Relaxed surfaces of AuZn2InTe4 (I-42m)

Miller indices refer to the conventional cell with roughly a = 6.3 Å, c = 12.4 Å. A slab's termination, or an adsorbate's site, needn't be the most stable one. Unless it was free, the lattice is the bulk crystal's, which may come from another functional.

A (110) slab (3 Au, 3 In, 12 Te and 6 Zn atoms), relaxed in r2SCAN with the first 8 atoms held:
24
Lattice="7.6851 0 0 -2.5636 7.2449 0 0 0 25.4774" pbc="T T F"
In 0 0 11.606
Te 2.664 0.891 11.606
Au 2.561 3.622 11.606
Te 5.17 4.437 11.606
Zn 3.843 0 13.824
Zn -1.282 3.622 13.824
Te 1.205 4.581 13.777
Te 6.329 0.959 13.871
Te 2.701 0.756 7.049
Te 5.309 4.446 7.049
In 2.925 3.365 7.833
Au -2.196 6.985 7.838
Zn 3.78 0.044 9.333
Zn 6.341 3.667 9.333
Te 6.283 0.991 9.395
Te 1.138 4.628 9.474
Te 2.49 0.764 15.987
In 2.639 3.567 16.029
Te 5.232 4.642 15.987
Au 7.046 0.452 16.379
Zn -0.968 3.233 17.614
Zn 1.75 7.079 17.614
Te 1.294 4.518 18.299
Te 6.297 0.981 18.844

A (102) slab (5 Au, 5 In, 20 Te and 10 Zn atoms), relaxed in r2SCAN:
40
Lattice="6.2737 0 0 0 17.7471 0 0 0 23.3905" pbc="T T F"
Te 4.58 13.116 6.763
Te 4.679 4.149 6.982
Te 4.81 8.978 7.122
Te 4.813 17.673 7.347
Au 3.816 6.577 7.615
Zn 3.429 11.012 7.859
Zn 3.483 2.095 8.002
In 3.613 15.292 8.153
In 6.151 4.509 9.318
Te 1.563 6.75 9.267
Zn 6.236 8.881 9.295
Au 5.434 13.35 9.303
Te 1.314 11.199 9.391
Te 1.462 2.133 9.574
Zn 0.006 17.68 9.562
Te 1.373 15.4 9.758
Zn 2.961 6.665 11.483
Te 4.601 8.804 11.536
Au 3.254 2.22 11.695
Te 4.622 4.559 11.705
In 2.918 11.094 11.695
Te 4.622 17.629 11.686
Te 4.601 13.383 11.855
Zn 2.961 15.523 11.908
Te 1.373 6.787 13.632
Te 1.462 2.307 13.817
Zn 0.006 4.508 13.829
Te 1.314 10.988 13.999
Au 5.434 8.838 14.088
Zn 6.236 13.307 14.096
Te 1.563 15.438 14.123
In 6.151 17.679 14.073
In 3.613 6.895 15.238
Zn 3.483 2.346 15.389
Zn 3.429 11.176 15.532
Au 3.816 15.61 15.775
Te 4.813 4.514 16.044
Te 4.81 13.21 16.269
Te 4.679 0.291 16.409
Te 4.58 9.071 16.627

A (101) slab (6 Au, 6 In, 24 Te and 12 Zn atoms), relaxed in r2SCAN:
48
Lattice="6.2737 0 0 0 14.0315 0 0 0 31.175" pbc="T T F"
Te 4.616 5.031 7.666
Te 1.68 11.692 7.655
Au 0.023 13.554 8.208
Zn 3.381 3.415 9.1
Te 1.751 7.76 9.142
Zn 0.422 9.971 9.184
Te 4.552 0.971 9.405
In 6.158 5.768 9.806
In 3.047 12.661 9.924
Te 1.383 3.479 10.697
Te 4.639 10.436 10.688
Zn 3.072 8.318 11.354
Zn 6.213 1.348 11.475
Te 4.709 6.406 12.149
Te 1.511 13.377 12.176
Au 3.132 4.254 12.614
Au 6.251 11.185 12.754
Te 1.522 9.035 13.401
Te 4.62 2.08 13.461
Zn 3.121 0.009 14.205
Zn 6.273 7.005 14.218
Te 1.627 5 14.859
Te 4.719 12.022 14.885
In 0.003 2.835 15.609
In 3.14 9.797 15.566
Te 1.582 0.611 16.29
Te 4.764 7.632 16.316
Zn 3.136 5.627 16.957
Zn 6.258 12.623 16.97
Te 1.483 10.552 17.714
Te 4.659 3.598 17.774
Au 3.114 1.448 18.421
Au 6.268 8.378 18.561
Te 1.572 6.226 19.026
Te 4.648 13.287 18.999
Zn 3.076 11.284 19.7
Zn 6.209 4.314 19.821
Te 1.502 2.196 20.487
Te 4.52 9.153 20.478
In 6.184 14.003 21.251
In 3.021 6.865 21.369
Te 1.415 11.661 21.77
Zn 3.559 2.661 21.991
Te 4.888 4.872 22.033
Zn 0.244 9.218 22.075
Au 3.16 13.11 22.967
Te 4.817 0.94 23.52
Te 1.48 7.601 23.509
